Relaxed structures from a DFT study of anatase TiO2 with 5 Zr for Ti in 8 formula units; one quasi-random cell, stress-free

They can include metastable forms, forms that only their symmetry keeps from distorting, and reference structures, such as a clean host or a free molecule. Many lattices were held, and may come from another functional. Learned potentials proposed many of the starting structures, and made any amorphous part.

A crystal, started in the anatase structure (Ti3Zr5O16), relaxed in PBEsol with the lattice free:
{"group": "P2", "cell": {"a": 5.522, "b": 5.53, "c": 10.299, "beta": 90.42}, "sites": [["O", "2e", 0.0072, 0.7396, 0.6977], ["O", "2e", 0.0097, 0.259, 0.7891], ["O", "2e", 0.2414, 0.51, 0.5466], ["O", "2e", 0.2415, 0.9927, 0.4597], ["O", "2e", 0.2465, 0.507, 0.9419], ["O", "2e", 0.25, 0.0037, 0.0518], ["O", "2e", 0.4933, 0.26, 0.7039], ["O", "2e", 0.494, 0.7403, 0.7892], ["Ti", "1b", 0, 0.7465, 0.5], ["Ti", "2e", 0.2481, 0.5023, 0.7442], ["Zr", "1a", 0, 0.2592, 0], ["Zr", "1c", 0.5, 0.7493, 0], ["Zr", "1d", 0.5, 0.2582, 0.5], ["Zr", "2e", 0.2463, 0.9968, 0.2562]]}

A crystal, started in the anatase structure (Ti3Zr5O16), relaxed in r2SCAN+rVV10 with the lattice free:
{"group": "P2", "cell": {"a": 5.533, "b": 5.543, "c": 10.291, "beta": 90.46}, "sites": [["O", "2e", 0.007, 0.7392, 0.698], ["O", "2e", 0.0097, 0.2591, 0.7883], ["O", "2e", 0.2412, 0.5102, 0.5462], ["O", "2e", 0.2414, 0.9925, 0.4603], ["O", "2e", 0.2465, 0.507, 0.9421], ["O", "2e", 0.2499, 0.0036, 0.0514], ["O", "2e", 0.4931, 0.2603, 0.7044], ["O", "2e", 0.4935, 0.7403, 0.7884], ["Ti", "1b", 0, 0.7464, 0.5], ["Ti", "2e", 0.2479, 0.5023, 0.7441], ["Zr", "1a", 0, 0.2594, 0], ["Zr", "1c", 0.5, 0.7493, 0], ["Zr", "1d", 0.5, 0.2586, 0.5], ["Zr", "2e", 0.2463, 0.9965, 0.2563]]}

A crystal, started in the anatase structure (Ti3Zr5O16), relaxed in LDA with the lattice free:
{"group": "P2", "cell": {"a": 5.483, "b": 5.493, "c": 10.225, "beta": 90.5}, "sites": [["O", "2e", 0.0072, 0.7391, 0.6976], ["O", "2e", 0.0101, 0.2586, 0.7888], ["O", "2e", 0.2413, 0.5104, 0.5466], ["O", "2e", 0.2413, 0.9927, 0.4601], ["O", "2e", 0.2457, 0.508, 0.9415], ["O", "2e", 0.2505, 0.0044, 0.0518], ["O", "2e", 0.493, 0.2598, 0.7042], ["O", "2e", 0.4943, 0.7394, 0.789], ["Ti", "1b", 0, 0.7469, 0.5], ["Ti", "2e", 0.248, 0.502, 0.7441], ["Zr", "1a", 0, 0.2595, 0], ["Zr", "1c", 0.5, 0.7494, 0], ["Zr", "1d", 0.5, 0.2586, 0.5], ["Zr", "2e", 0.2464, 0.9964, 0.2563]]}
